Relaxed structures from a DFT study of the aqueous equilibrium [CeF(H2O)7]²⁺ ⇌ [CeF(OH)(H2O)6]⁺ + H⁺

They can include metastable forms and fragments. Learned potentials proposed many of the starting structures.

A dissolved species (1 Ce, 1 F, 12 H and 6 O atoms, charge +2, doublet), relaxed in B3LYP-D4 in a continuum of water:
20
pbc="F F F"
Ce 0.501 0.476 -0.074
F 2.233 1.727 0.328
O 1.687 -1.797 0.201
O -1.199 1.977 1.14
O -1.553 -1.142 0.019
O 0.633 -0.017 2.487
O -0.858 1.775 -1.837
O 1.257 -0.283 -2.421
H 1.903 -1.008 -2.452
H -1.384 -2.019 0.399
H -1.744 2.097 -1.61
H -2.085 2.088 0.76
H 1.512 -0.247 2.827
H 1.598 -2.243 1.059
H -0.949 1.36 -2.71
H 0.557 -0.536 -3.045
H -2.343 -0.814 0.478
H 1.54 -2.484 -0.468
H -1.341 1.785 2.081
H 0.037 -0.697 2.84

A dissolved species (1 Ce, 1 F, 14 H and 7 O atoms, charge +2, doublet), relaxed in B3LYP-D4 in a continuum of water:
23
pbc="F F F"
Ce 0.362 -0.148 -0.329
F 2.063 -0.183 -1.707
O 2.461 -0.211 1.206
O 0.586 -2.667 0.227
O -0.419 -0.474 2.175
O -2.222 0.328 -0.083
O -0.814 -1.566 -2.194
O 0.536 2.223 0.709
O -0.355 1.543 -2.182
H 2.352 0.092 2.121
H 3.257 0.238 0.879
H 0.572 -2.95 1.155
H -0.012 -3.273 -0.239
H -0.355 0.305 2.749
H 0.015 -1.188 2.669
H -2.506 0.55 0.818
H -2.651 0.982 -0.656
H -1.709 -1.864 -1.965
H -0.919 -1.071 -3.022
H 0.661 2.248 1.671
H -0.198 2.832 0.53
H -1.062 2.172 -1.966
H 0.356 2.083 -2.564

A dissolved species (1 Ce, 1 F, 12 H and 6 O atoms, charge +2, doublet), relaxed in B3LYP-D4 in a continuum of water:
20
pbc="F F F"
Ce 0.566 -0.192 0.058
F 2.575 -0.939 -0.316
O -1.917 0.549 -0.234
O 0.76 0.626 -2.393
O 1.322 0.437 2.447
O -0.441 -1.993 1.597
O 0.761 2.375 0.202
O -0.331 -2.083 -1.444
H 0.299 2.905 -0.468
H -1.14 -2.567 1.245
H -2.087 1.392 -0.686
H -1.117 -2.577 -1.161
H 0.033 1.178 -2.723
H 0.673 0.891 3.008
H 0.583 2.813 1.049
H 1.666 -0.289 2.992
H -2.523 -0.088 -0.646
H -0.759 -1.7 2.466
H -0.495 -1.843 -2.37
H 1.571 1.107 -2.623

A dissolved species (1 Ce, 1 F, 14 H and 7 O atoms, charge +2, doublet), relaxed in B3LYP-D4 in a continuum of water:
23
pbc="F F F"
Ce -0.039 0.428 0.326
F 0.074 1.996 1.847
O -1.658 -0.452 2.182
O -1.337 -1.787 -0.434
O -2.43 1.14 -0.402
O 1.277 -0.795 -1.622
O 0.143 2.296 -1.468
O 1.274 -1.351 1.665
O 2.455 1.204 0.241
H -1.903 -1.384 2.066
H -1.375 -0.371 3.106
H -0.757 -2.54 -0.628
H -1.872 -1.673 -1.236
H -2.599 1.24 -1.353
H -3.148 0.577 -0.072
H 0.693 -1.263 -2.239
H 1.829 -0.223 -2.179
H 1.048 2.476 -1.766
H -0.384 2.212 -2.279
H 2.035 -1.756 1.218
H 0.754 -2.093 2.013
H 2.805 1.561 1.072
H 3.115 0.558 -0.057

A dissolved species (1 Ce, 1 F, 12 H and 6 O atoms, charge +2, doublet), relaxed in B3LYP-D4 in a continuum of water:
20
pbc="F F F"
Ce 0.368 -0.122 -0.519
F 1.435 -0.992 -2.203
O -0.168 -2.59 0.059
O -1.394 0.145 1.39
O 1.76 -0.668 1.564
O -0.674 2.055 -1.44
O -1.873 -0.682 -1.693
O 2.149 1.731 -0.332
H -0.501 -2.769 0.953
H 0.552 -3.227 -0.078
H -2.255 0.537 1.177
H -1.119 0.56 2.223
H 2.115 0.062 2.095
H 1.424 -1.319 2.2
H -0.347 2.891 -1.072
H -1.642 2.131 -1.438
H -2.216 -1.568 -1.493
H -2.623 -0.08 -1.557
H 1.958 2.461 0.279
H 3.051 1.444 -0.116

A dissolved species (1 Ce, 1 F, 14 H and 7 O atoms, charge +2, doublet), relaxed in B3LYP-D4 in a continuum of water:
23
pbc="F F F"
Ce -0.083 -0.485 -0.167
F -0.711 -2.365 -1.101
O 1.904 -1.109 -1.745
O -2.641 -0.596 0.389
O -0.764 1.452 1.478
O 1.15 1.777 -0.813
O -0.338 -1.804 2.057
O 2.13 -0.406 1.225
O -1.186 0.647 -2.23
H -1.243 -1.865 2.402
H 1.257 1.944 -1.763
H 2.89 -0.01 0.771
H -2.039 0.268 -2.497
H -1.112 1.187 2.344
H -3.187 -1.106 -0.229
H 2.502 -0.382 -1.981
H 2.038 1.882 -0.436
H 2.07 0.061 2.074
H 0.208 -1.526 2.81
H -0.069 2.102 1.669
H -1.343 1.602 -2.162
H -3.099 0.253 0.493
H 1.664 -1.524 -2.589

A dissolved species (1 Ce, 1 F, 16 H and 8 O atoms, charge +2, doublet), relaxed in B3LYP-D4 in a continuum of water:
26
pbc="F F F"
Ce 0.063 0.144 0.173
F 0.674 1.406 1.898
O 2.653 -0.112 0.451
O 0.965 2.434 -0.778
O -1.931 -1.556 -0.196
O -2.061 1.298 1.194
O 1.042 -0.24 -2.267
O 0.921 -2.347 -0.19
O -0.377 -1.216 2.389
O -1.605 0.99 -1.696
H 3.09 0.695 0.765
H 3.143 -0.376 -0.343
H 0.993 3.116 -0.09
H 0.435 2.817 -1.495
H -2.342 -1.892 0.617
H -2.648 -1.121 -0.684
H -2.887 0.788 1.188
H -1.899 1.515 2.125
H 1.698 0.41 -2.563
H 1.509 -1.092 -2.265
H 0.209 -2.999 -0.103
H 1.62 -2.65 0.41
H -0.111 -2.149 2.369
H 0.115 -0.827 3.129
H -1.187 1.153 -2.556
H -2.081 1.809 -1.484

A dissolved species (1 Ce, 1 F, 12 H and 6 O atoms, charge +2, doublet), relaxed in B3LYP-D4 in a continuum of water:
20
pbc="F F F"
Ce 0.512 0.49 -0.05
F 2.237 1.806 0.072
O 1.982 -1.576 0.41
O -1.318 1.884 1.144
O -1.497 -1.192 -0.049
O 0.553 0.031 2.528
O -0.633 1.941 -1.837
O 0.984 -0.608 -2.317
H 0.399 -0.41 -3.066
H -1.318 -2.098 -0.346
H -1.157 2.693 -1.515
H -2.172 1.958 0.689
H 1.279 -0.539 2.828
H 1.607 -2.283 0.96
H -1.2 1.493 -2.486
H 1.141 -1.565 -2.353
H -2.002 -1.288 0.774
H 2.391 -2.026 -0.347
H -1.534 1.654 2.062
H -0.251 -0.365 2.9

A dissolved species (1 Ce, 1 F, 10 H and 5 O atoms, charge +2, doublet), relaxed in B3LYP-D4 in a continuum of water:
17
pbc="F F F"
Ce 0.525 -0.429 0.607
F 1.885 -1.462 1.937
O -1.744 -0.54 1.742
O -1.089 0.591 -1.195
O 0.79 2.002 1.288
O -0.245 -2.422 -0.772
O 2.095 0.246 -1.286
H 0.156 2.668 0.976
H -2.482 -0.956 1.268
H 2.188 1.195 -1.471
H -0.711 1.175 -1.871
H -0.647 -2.254 -1.64
H -2.109 0.269 2.137
H 0.99 2.237 2.209
H 1.95 -0.173 -2.151
H 0.337 -3.19 -0.893
H -1.89 1.043 -0.884

A dissolved species (1 Ce, 1 F, 16 H and 8 O atoms, charge +2, doublet), relaxed in B3LYP-D4 in a continuum of water:
26
pbc="F F F"
Ce -0.086 -0.311 0.051
F -0.765 -2.383 -0.414
O 2.213 0.597 1.158
O -0.409 1.531 1.91
O 2.007 -1.504 -0.981
O 0.54 -1.55 2.281
O -0.511 -0.628 -2.57
O -2.31 -0.758 1.371
O 1.082 1.626 -1.342
O -1.944 1.363 -0.751
H 1.847 -1.969 -1.817
H -1.723 1.852 -1.559
H 2.88 0.864 0.506
H 0.488 1.858 2.086
H -0.193 -2.094 2.609
H 0.66 1.795 -2.198
H -2.839 0.011 1.636
H -1.211 -0.063 -2.931
H 2.76 -0.918 -1.156
H 1.092 2.485 -0.892
H -0.918 2.308 1.633
H -0.882 -1.526 -2.577
H 2.671 -0.025 1.745
H 1.29 -2.162 2.202
H -2.808 0.959 -0.927
H -2.93 -1.357 0.927

A dissolved species with 12 outer waters (1 Ce, 1 F, 40 H and 20 O atoms, charge +2, doublet), relaxed in B3LYP-D4 in a continuum of water:
62
pbc="F F F"
Ce -0.017 0.79 1.275
F 0.826 0.969 3.298
O 2.067 0.963 -0.216
O 0.844 3.281 1.346
O -1.092 -0.886 -0.513
O -2.032 2.24 1.898
O 1.04 -0.504 -2.276
O 1.267 -1.49 1.385
O -1.592 -0.786 2.699
O -1.111 2.082 -0.793
H 2.253 1.878 -0.524
H 1.814 0.455 -1.027
H 1.32 3.565 0.53
H 0.123 3.917 1.47
H -0.982 -1.843 -0.279
H -2.014 -0.768 -0.786
H -2.346 2.704 1.106
H -2.793 2.203 2.536
H 0.852 0.015 -3.089
H 0.188 -0.634 -1.803
H 0.768 -2.194 0.9
H 2.199 -1.566 1.059
H -2.23 -1.229 2.117
H -1.025 -1.518 3.077
H -1.795 1.562 -1.24
H -0.595 2.509 -1.524
O 2.764 -2.564 -2.118
H 2.14 -1.807 -2.274
H 3.362 -2.58 -2.881
O 0.105 -2.633 3.653
H 0.749 -2.318 2.982
H -0.231 -3.482 3.293
O 2.214 3.607 -0.978
H 2.953 4.179 -1.23
H 1.586 3.575 -1.747
O 0.678 1.097 -4.525
H -0.064 0.892 -5.118
H 1.46 1.119 -5.101
O -0.333 -3.35 0.172
H -0.619 -3.955 0.892
H 0.125 -3.9 -0.512
O 1.098 -4.701 -1.709
H 1.731 -3.978 -1.943
H 0.616 -4.892 -2.528
O -0.998 -4.898 2.394
H -0.561 -5.762 2.463
H -1.934 -5.072 2.583
O 3.767 -1.904 0.364
H 3.504 -2.137 -0.56
H 4.274 -1.082 0.278
O -0.928 5.456 -3.861
H -0.544 5.782 -4.69
H -1.868 5.325 -4.063
O 0.299 3.237 -2.806
H 0.441 2.552 -3.497
H -0.143 4.005 -3.242
O -2.937 0.031 4.984
H -2.465 -0.312 4.188
H -3.525 -0.689 5.259
O -4.03 2.16 3.703
H -4.881 1.91 3.312
H -3.746 1.372 4.234

A dissolved species with 12 outer waters (1 Ce, 1 F, 40 H and 20 O atoms, charge +2, doublet), relaxed in B3LYP-D4 in a continuum of water:
62
pbc="F F F"
Ce 0.418 0.146 0.468
F 1.082 1.181 2.463
O 2.919 -0.522 1.088
O 1.907 2.253 -0.182
O -1.893 -0.856 -0.243
O -1.467 1.804 1.326
O 1.401 -0.54 -1.895
O 0.928 -2.473 0.292
O -0.583 -1.264 2.56
O -0.623 1.545 -1.437
H 3.463 0.249 1.346
H 3.396 -1.014 0.39
H 2.621 2.366 0.481
H 1.273 2.999 -0.033
H -2.193 -1.623 0.302
H -2.619 -0.186 -0.208
H -2.338 1.663 0.888
H -1.603 1.694 2.29
H 1.747 0.258 -2.365
H 2.17 -1.14 -1.785
H 0.272 -3.097 -0.102
H 1.132 -2.801 1.189
H 0.24 -1.658 2.93
H -0.899 -0.623 3.229
H -1 1.293 -2.311
H -0.648 2.512 -1.374
O 2.479 1.798 -2.82
H 1.895 2.342 -3.37
H 2.327 2.111 -1.896
O -0.911 -4.047 -0.965
H -0.598 -4.889 -1.328
H -0.975 -3.426 -1.726
O 1.903 -2.344 2.919
H 2.459 -1.688 2.441
H 2.463 -2.752 3.594
O -1.036 1.105 3.978
H -1.051 1.482 4.869
H -0.126 1.246 3.617
O 3.318 -2.311 -1.004
H 3.796 -3.071 -1.367
H 2.513 -2.664 -0.556
O -3.721 1.158 -0.095
H -4.587 0.984 0.303
H -3.893 1.44 -1.033
O 3.527 1.991 2.05
H 2.642 1.798 2.448
H 4.033 2.497 2.702
O -0.18 3.951 0.191
H -0.7 3.315 0.738
H -0.152 4.78 0.692
O -2.347 -3.049 1.327
H -1.681 -2.595 1.889
H -1.837 -3.582 0.686
O -1.001 -1.778 -2.631
H -1.439 -1.444 -1.808
H -0.081 -1.451 -2.514
O -1.788 0.608 -3.741
H -1.437 0.79 -4.626
H -1.553 -0.33 -3.533
O -4.069 1.773 -2.7
H -3.285 1.369 -3.141
H -4.01 2.72 -2.898

A dissolved species with 12 outer waters (1 Ce, 1 F, 38 H and 19 O atoms, charge +2, doublet), relaxed in B3LYP-D4 in a continuum of water:
59
pbc="F F F"
Ce -0.456 2.184 0.933
F -0.766 3.76 2.384
O -2.086 0.617 2.081
O -1.808 -1.405 0.177
O -2.498 2.018 -0.554
O 0.595 -0.632 -1.249
O -0.124 3.381 -1.353
O 0.918 0.076 1.4
O 2.017 2.835 0.625
H -2.079 -0.175 1.491
H -1.766 0.306 2.966
H -1.497 -2.23 0.615
H -1.032 -1.077 -0.319
H -2.191 1.654 -1.41
H -3.348 1.555 -0.335
H 0.883 -1.457 -1.668
H 1.345 0.015 -1.378
H 0.792 3.613 -1.572
H -0.401 2.734 -2.036
H 0.866 -0.399 0.54
H 0.723 -0.614 2.089
H 2.599 2.522 1.335
H 2.278 2.311 -0.178
O -3.894 -1.403 -1.536
H -3.117 -1.526 -0.928
H -4.342 -2.262 -1.578
O 1.482 1.943 -3.978
H 0.582 1.617 -3.752
H 1.758 1.42 -4.746
O -3.12 -0.142 -3.865
H -3.415 -0.665 -3.08
H -2.946 -0.798 -4.558
O 4.898 0.102 -0.823
H 5.705 0.637 -0.89
H 5.138 -0.76 -1.2
O 3.694 0.103 1.763
H 2.732 0.183 1.576
H 4.124 0.066 0.883
O -0.826 -3.635 1.529
H -0.315 -4.243 0.971
H -1.488 -4.194 1.965
O 0.618 -1.918 3.191
H 1.581 -2.14 3.245
H 0.183 -2.62 2.658
O -1.065 -0.196 4.466
H -1.672 -0.669 5.055
H -0.436 -0.88 4.134
O 2.488 1.242 -1.515
H 3.392 0.86 -1.46
H 2.322 1.533 -2.443
O -4.856 0.748 -0.122
H -4.972 0.479 0.802
H -4.649 -0.087 -0.606
O -0.957 1.121 -2.805
H -1.7 0.677 -3.29
H -0.514 0.408 -2.294
O 3.347 -2.2 3.228
H 3.7 -2.971 2.76
H 3.578 -1.421 2.661

A dissolved species with 12 outer waters (1 Ce, 1 F, 38 H and 19 O atoms, charge +2, doublet), relaxed in B3LYP-D4 in a continuum of water:
59
pbc="F F F"
Ce -0.26 0.398 0.758
F -0.324 2.212 2.183
O -1.525 -0.619 2.877
O -1.437 -1.89 0.161
O -2.776 0.996 0.49
O 0.904 -0.655 -1.36
O -0.653 2.188 -1.044
O 1.357 -1.16 1.925
O 2.164 1.458 0.526
H -2.433 -0.846 2.581
H -1.631 0.098 3.551
H -0.877 -2.626 0.506
H -1.476 -1.981 -0.817
H -3.045 1.258 -0.403
H -3.357 0.244 0.742
H 0.193 -1.164 -1.812
H 1.207 -0.019 -2.054
H 0.182 2.641 -1.292
H -0.973 1.767 -1.878
H 2.293 -1.078 1.632
H 1.094 -2.098 1.777
H 2.316 2.057 1.299
H 2.863 0.763 0.578
O -1.371 -1.698 -2.571
H -1.301 -2.337 -3.296
H -1.45 -0.8 -2.987
O 0.191 -3.61 1.524
H -0.235 -3.642 2.419
H 0.563 -4.488 1.353
O -3.76 -1.374 1.419
H -3.06 -1.819 0.883
H -4.528 -1.963 1.445
O -1.043 -3.161 3.887
H -0.447 -3.145 4.651
H -1.172 -2.214 3.639
O 1.921 3.052 -1.636
H 2.368 3.91 -1.587
H 2.188 2.537 -0.833
O -1.655 1.638 4.403
H -1.122 2.001 3.655
H -1.073 1.672 5.176
O 3.113 -2.306 -1.222
H 3.576 -2.235 -2.07
H 2.295 -1.761 -1.328
O 3.824 -0.692 0.811
H 3.767 -1.319 0.044
H 4.718 -0.76 1.176
O 1.531 1.058 -3.416
H 2.252 0.847 -4.028
H 1.803 1.874 -2.929
O -1.24 0.873 -3.397
H -1.76 1.302 -4.118
H -0.293 0.953 -3.644
O 2.086 3.202 2.63
H 2.436 2.879 3.474
H 1.14 2.919 2.613
O -2.79 2.046 -5.347
H -2.696 1.635 -6.221
H -2.579 2.982 -5.496

A dissolved species (1 Ce, 1 F, 11 H and 6 O atoms, charge +1, doublet), relaxed in B3LYP-D4 in a continuum of water:
19
pbc="F F F"
Ce 0.07 0.011 0.42
F 0.125 1.328 2.214
O 0.17 -2.181 1.824
O 2.512 -0.916 0.223
O -0.442 -0.484 -1.767
O -1.768 1.822 -0.005
O 1.594 1.879 -0.585
O -2.258 -1.325 0.111
H 1.517 1.982 -1.547
H -2.035 -1.182 -0.836
H -0.631 0.048 -2.552
H 1.054 -2.527 2.027
H 2.594 -1.808 -0.15
H -2.064 1.956 -0.919
H -3.054 -0.794 0.271
H -1.609 2.712 0.347
H 3.091 -0.358 -0.32
H -0.326 -2.936 1.469
H 1.462 2.771 -0.226

A dissolved species (1 Ce, 1 F, 7 H and 4 O atoms, charge +1, doublet), relaxed in B3LYP-D4 in a continuum of water:
13
pbc="F F F"
Ce 0.177 0.285 -0.845
F 1.351 0.661 -2.654
O 0.458 2.232 0.807
O -1.858 0.948 -1.425
O -0.773 -2.113 -0.804
O 1.561 -0.945 1.011
H 0.751 2.017 1.707
H -0.299 2.831 0.917
H -2.716 0.82 -0.996
H -0.321 -2.761 -0.24
H -1.72 -2.241 -0.639
H 1.083 -1.293 1.78
H 2.304 -0.441 1.38

A dissolved species (1 Ce, 1 F, 11 H and 6 O atoms, charge +1, doublet), relaxed in B3LYP-D4 in a continuum of water:
19
pbc="F F F"
Ce 0.112 0.103 0.403
F 0.218 1.429 2.183
O 0.157 -2.06 1.847
O 2.524 -0.867 0.229
O -0.344 -0.29 -1.83
O -1.794 1.834 0.02
O 1.652 1.958 -0.59
O -2.105 -1.471 -0.219
H 1.524 2.133 -1.536
H -1.752 -1.148 -1.086
H -0.517 0.317 -2.562
H 1.027 -2.363 2.153
H 2.596 -1.825 0.092
H -2.297 2.125 0.798
H -2.947 -1.008 -0.094
H -2.461 1.612 -0.649
H 3.078 -0.467 -0.46
H -0.268 -2.843 1.463
H 1.598 2.828 -0.161

A dissolved species (1 Ce, 1 F, 11 H and 6 O atoms, charge +1, doublet), relaxed in B3LYP-D4 in a continuum of water:
19
pbc="F F F"
Ce 0.28 -0.276 0.127
F 2.17 -0.63 1.255
O -1.254 -1.335 -1.962
O -0.529 0.394 2.5
O -0.644 -2.557 0.945
O -1.579 0.89 -0.554
O 1.766 -0.3 -1.999
O 1.254 2.136 0.219
H 0.145 0.701 3.127
H -2.036 1.737 -0.481
H 1.338 -0.037 -2.83
H 1.861 2.343 0.946
H -1.524 -2.801 0.615
H -0.842 -1.226 -2.833
H 2.594 0.204 -1.966
H 0.604 2.856 0.215
H -1.685 -0.468 -1.765
H -0.685 -2.692 1.906
H -1.234 1.061 2.536

A dissolved species (1 Ce, 1 F, 9 H and 5 O atoms, charge +1, doublet), relaxed in B3LYP-D4 in a continuum of water:
16
pbc="F F F"
Ce 0.91 0.083 -0.075
F 2.785 -0.862 -0.761
O 0.54 1.975 -1.808
O 0.524 -2.127 1.224
O -0.943 -0.88 -1.694
O 1.724 1.509 1.433
O -1.357 0.492 1.203
H -0.195 1.852 -2.431
H 0.427 2.872 -1.453
H 0.907 -2.946 0.87
H -0.382 -2.356 1.486
H -1.814 -0.454 -1.671
H -1.124 -1.827 -1.586
H 1.362 2.192 2.013
H -2.06 -0.166 1.089
H -1.304 0.644 2.16

A dissolved species (1 Ce, 1 F, 7 H and 4 O atoms, charge +1, doublet), relaxed in B3LYP-D4 in a continuum of water:
13
pbc="F F F"
Ce 0.229 0.626 -0.52
F 0.676 1.527 -2.461
O -0.441 -1.878 -0.763
O -2.331 0.705 -0.302
O 0.344 2.332 0.897
O 2.358 -0.425 0.483
H 0.191 -2.475 -1.194
H -0.763 -2.363 0.013
H -2.821 -0.133 -0.337
H -2.701 1.19 0.454
H 0.197 2.399 1.851
H 2.395 -1.395 0.531
H 2.668 -0.111 1.347

A dissolved species (1 Ce, 1 F, 9 H and 5 O atoms, charge +1, doublet), relaxed in B3LYP-D4 in a continuum of water:
16
pbc="F F F"
Ce 0.925 0.379 -0.124
F 3.029 0.655 0.482
O 0.035 -1.486 1.513
O 0.993 -1.717 -1.642
O -1.712 0.342 -0.526
O 0.806 1.729 -1.899
O 0.049 1.969 1.718
H -0.892 1.903 1.947
H -0.577 -2.157 1.173
H -2.201 -0.421 -0.18
H 0.072 1.956 -2.486
H 1.068 -2.575 -1.193
H 0.52 1.99 2.567
H 0.25 -1.816 -2.258
H -2.009 0.438 -1.444
H -0.356 -1.188 2.35

A dissolved species (1 Ce, 1 F, 11 H and 6 O atoms, charge +1, doublet), relaxed in B3LYP-D4 in a continuum of water:
19
pbc="F F F"
Ce 0.307 0.021 -0.525
F 0.618 -1.018 -2.459
O -1.806 -1.577 -0.474
O -0.415 -0.048 2.049
O 2.356 0.651 0.144
O 1.175 -2.268 0.453
O -1.71 1.71 -0.161
O 0.464 2.063 -2.183
H -2.186 -1.738 0.404
H -1.69 -2.458 -0.862
H 0.134 -0.637 2.59
H -0.384 0.809 2.504
H 3.001 0.296 0.769
H 1.632 -2.198 1.306
H 0.477 -2.926 0.594
H -2.14 1.675 0.709
H -1.554 2.653 -0.329
H 1.243 2.049 -2.762
H 0.478 2.94 -1.767

A dissolved species (1 Ce, 1 F, 9 H and 5 O atoms, charge +1, doublet), relaxed in B3LYP-D4 in a continuum of water:
16
pbc="F F F"
Ce 0.357 0.419 -0.781
F 2.019 -0.1 -2.139
O 1.191 -1.614 0.698
O -1.586 0.092 0.989
O -1.268 -1.315 -1.827
O -0.337 2.4 -1.45
O 1.508 1.51 1.262
H -0.886 -2.12 -2.212
H -1.53 -0.708 1.535
H 1.43 -2.427 0.226
H -0.59 3.285 -1.735
H 1.641 0.949 2.043
H 1.126 2.335 1.599
H -1.701 0.819 1.621
H 0.612 -1.902 1.421
H -1.987 -1.623 -1.251

A dissolved species (1 Ce, 1 F, 7 H and 4 O atoms, charge +1, doublet), relaxed in B3LYP-D4 in a continuum of water:
13
pbc="F F F"
Ce -0.455 0.187 -0.606
F -1.553 -0.093 -2.484
O 1.888 0.268 -1.66
O 0.759 -1.684 0.758
O -0.423 2.338 -0.219
O -2.289 -0.192 1.173
H 2.548 0.868 -1.275
H 2.36 -0.565 -1.822
H 0.412 -1.911 1.636
H 1.72 -1.606 0.874
H -0.244 3.194 0.188
H -2.223 0.299 2.008
H -2.501 -1.105 1.428

A dissolved species (1 Ce, 1 F, 11 H and 6 O atoms, charge +1, doublet), relaxed in B3LYP-D4 in a continuum of water:
19
pbc="F F F"
Ce -0.331 0.571 0.372
F -1.358 2.519 0.515
O 2.136 1.345 0.586
O 0.461 1.422 -2.02
O -2.088 -0.33 -1.382
O 0.069 0.166 2.589
O 0.869 -1.539 -0.681
O -1.924 -1.267 1.497
H 0.281 -2.181 -1.11
H 2.691 1.351 -0.209
H 0.806 2.327 -2.075
H 0.563 0.73 3.2
H -1.78 -2.187 1.225
H -1.808 -0.284 -2.311
H -1.401 -1.151 2.316
H 2.678 0.935 1.279
H 1.135 0.87 -2.448
H 1.423 -2.066 -0.083
H -2.423 -1.232 -1.261

A dissolved species (1 Ce, 1 F, 9 H and 5 O atoms, charge +1, doublet), relaxed in B3LYP-D4 in a continuum of water:
16
pbc="F F F"
Ce 0.912 0.089 -0.071
F 2.788 -0.85 -0.76
O 0.521 1.948 -1.831
O 0.522 -2.13 1.214
O -0.941 -0.869 -1.693
O 1.719 1.496 1.459
O -1.356 0.486 1.209
H -0.285 1.89 -2.369
H 0.563 2.869 -1.529
H 0.91 -2.943 0.852
H -0.386 -2.365 1.461
H -1.798 -0.413 -1.699
H -1.157 -1.805 -1.556
H 1.352 2.152 2.066
H -2.058 -0.171 1.078
H -1.307 0.616 2.169

A dissolved species (1 Ce, 1 F, 9 H and 5 O atoms, charge +1, doublet), relaxed in B3LYP-D4 in a continuum of water:
16
pbc="F F F"
Ce 0.915 0.09 -0.07
F 2.788 -0.857 -0.753
O 0.539 1.98 -1.802
O 0.529 -2.121 1.229
O -0.939 -0.882 -1.684
O 1.719 1.517 1.44
O -1.355 0.497 1.206
H -0.088 1.784 -2.517
H 0.268 2.845 -1.454
H 0.925 -2.936 0.88
H -0.381 -2.358 1.47
H -1.804 -0.441 -1.681
H -1.138 -1.823 -1.558
H 1.372 2.206 2.024
H -2.052 -0.172 1.111
H -1.297 0.67 2.159

A dissolved species (1 Ce, 1 F, 7 H and 4 O atoms, charge +1, doublet), relaxed in B3LYP-D4 in a continuum of water:
13
pbc="F F F"
Ce -0.484 0.217 -0.639
F -1.558 -0.043 -2.533
O 1.861 0.263 -1.692
O 0.756 -1.586 0.775
O -0.445 2.4 -0.259
O -2.312 -0.183 1.141
H 2.548 0.798 -1.263
H 2.288 -0.583 -1.905
H 0.418 -1.792 1.661
H 1.716 -1.491 0.88
H -0.013 2.841 0.487
H -2.217 0.259 2
H -2.558 -1.099 1.347

A dissolved species (1 Ce, 1 F, 7 H and 4 O atoms, charge +1, doublet), relaxed in B3LYP-D4 in a continuum of water:
13
pbc="F F F"
Ce -0.466 0.179 -0.592
F -1.535 -0.084 -2.49
O 1.88 0.266 -1.646
O 0.778 -1.652 0.797
O -0.386 2.314 -0.155
O -2.292 -0.226 1.186
H 2.547 0.824 -1.213
H 2.332 -0.57 -1.842
H 0.477 -1.833 1.702
H 1.744 -1.578 0.858
H -0.355 3.272 -0.052
H -2.199 0.23 2.038
H -2.525 -1.142 1.408

A dissolved species with 12 outer waters (1 Ce, 1 F, 35 H and 18 O atoms, charge +1, doublet), relaxed in B3LYP-D4 in a continuum of water:
55
pbc="F F F"
Ce 0.975 -0.251 1.401
F 1.762 0.117 3.444
O 1.488 -2.785 1.676
O 3.491 -0.786 0.861
O 0.949 -0.306 -1.035
O -0.923 1.389 2.044
O 1.928 2.118 0.818
O -1.297 -1.435 1.135
H 1.404 2.366 0.026
H -1.349 -2.244 0.575
H 1.796 -0.159 -1.481
H 1.638 -3.115 0.769
H 3.595 -1.451 0.163
H -1.786 1.114 1.674
H -2.026 -0.841 0.855
H -0.801 2.298 1.693
H 3.979 0.016 0.545
H 0.766 -3.361 2.027
H 1.749 2.839 1.476
O -2.44 1.113 -1.968
H -1.644 1.657 -1.781
H -2.051 0.26 -2.276
O -0.928 3.871 0.671
H -0.632 3.37 -0.117
H -1.913 3.802 0.687
O 1.142 4.141 2.458
H 0.344 4.231 1.889
H 1.633 4.97 2.349
O 1.358 -3.059 -1.185
H 1.225 -2.079 -1.124
H 1.263 -3.244 -2.146
O -3.184 0.584 0.542
H -4.065 0.181 0.578
H -2.979 0.739 -0.426
O 0.108 2.201 -1.362
H 0.497 2.533 -2.185
H 0.391 1.235 -1.29
O -0.559 -4.518 2.335
H -0.904 -4.389 1.422
H -1.24 -4.143 2.913
O 4.546 1.634 0.203
H 4.711 1.795 -0.739
H 3.63 1.964 0.367
O 0.514 -3.151 -3.858
H 1.077 -2.748 -4.536
H -0.073 -2.423 -3.545
O -3.622 3.379 0.893
H -3.564 2.402 0.803
H -4.194 3.664 0.164
O -1.044 -1.225 -2.539
H -1.468 -1.878 -1.959
H -0.277 -0.873 -1.99
O -1.109 -3.781 -0.268
H -1.666 -4.138 -0.975
H -0.218 -3.603 -0.67

A dissolved species with 12 outer waters (1 Ce, 1 F, 35 H and 18 O atoms, charge +1, doublet), relaxed in B3LYP-D4 in a continuum of water:
55
pbc="F F F"
Ce 0.167 -0.093 0.678
F 1.045 0.839 2.566
O -0.092 -2.368 1.862
O 2.431 -1.277 0.183
O -0.522 -0.049 -1.586
O -1.278 2.044 1.092
O 1.761 1.707 -0.352
O -2.423 -0.788 0.612
H 1.891 1.499 -1.31
H -2.799 -0.378 -0.182
H 0.195 0.208 -2.19
H 0.755 -2.871 1.927
H 2.583 -1.487 -0.775
H -1.578 2.309 0.185
H -2.842 -0.311 1.38
H -0.757 2.774 1.485
H 3.139 -0.63 0.425
H -0.724 -2.945 1.381
H 1.542 2.671 -0.287
O 4.061 0.827 0.834
H 4.825 0.973 0.257
H 3.316 1.32 0.411
O -2.088 -3.445 0.269
H -2.797 -4.065 0.494
H -2.445 -2.54 0.438
O 2.443 -3.424 1.867
H 2.555 -4.256 1.383
H 2.586 -2.711 1.197
O -3.188 0.768 2.646
H -4.082 1.175 2.596
H -2.578 1.406 2.214
O 0.65 3.423 2.584
H 0.494 3.792 3.466
H 0.879 2.464 2.706
O 2.02 0.804 -2.911
H 2.497 1.257 -3.621
H 2.406 -0.104 -2.853
O 2.836 -1.759 -2.458
H 3.723 -2.074 -2.686
H 2.199 -2.448 -2.801
O -1.241 -2.508 -2.296
H -0.988 -1.573 -2.023
H -1.54 -2.942 -1.472
O 1.027 -3.574 -3.244
H 0.921 -3.641 -4.205
H 0.16 -3.207 -2.908
O -1.916 2.211 -1.52
H -2.842 2.038 -1.744
H -1.443 1.325 -1.612
O 1.262 4.346 0.086
H 1.04 4.173 1.03
H 0.438 4.667 -0.311
O -5.76 1.832 2.559
H -6.124 1.869 1.66
H -5.8 2.749 2.873
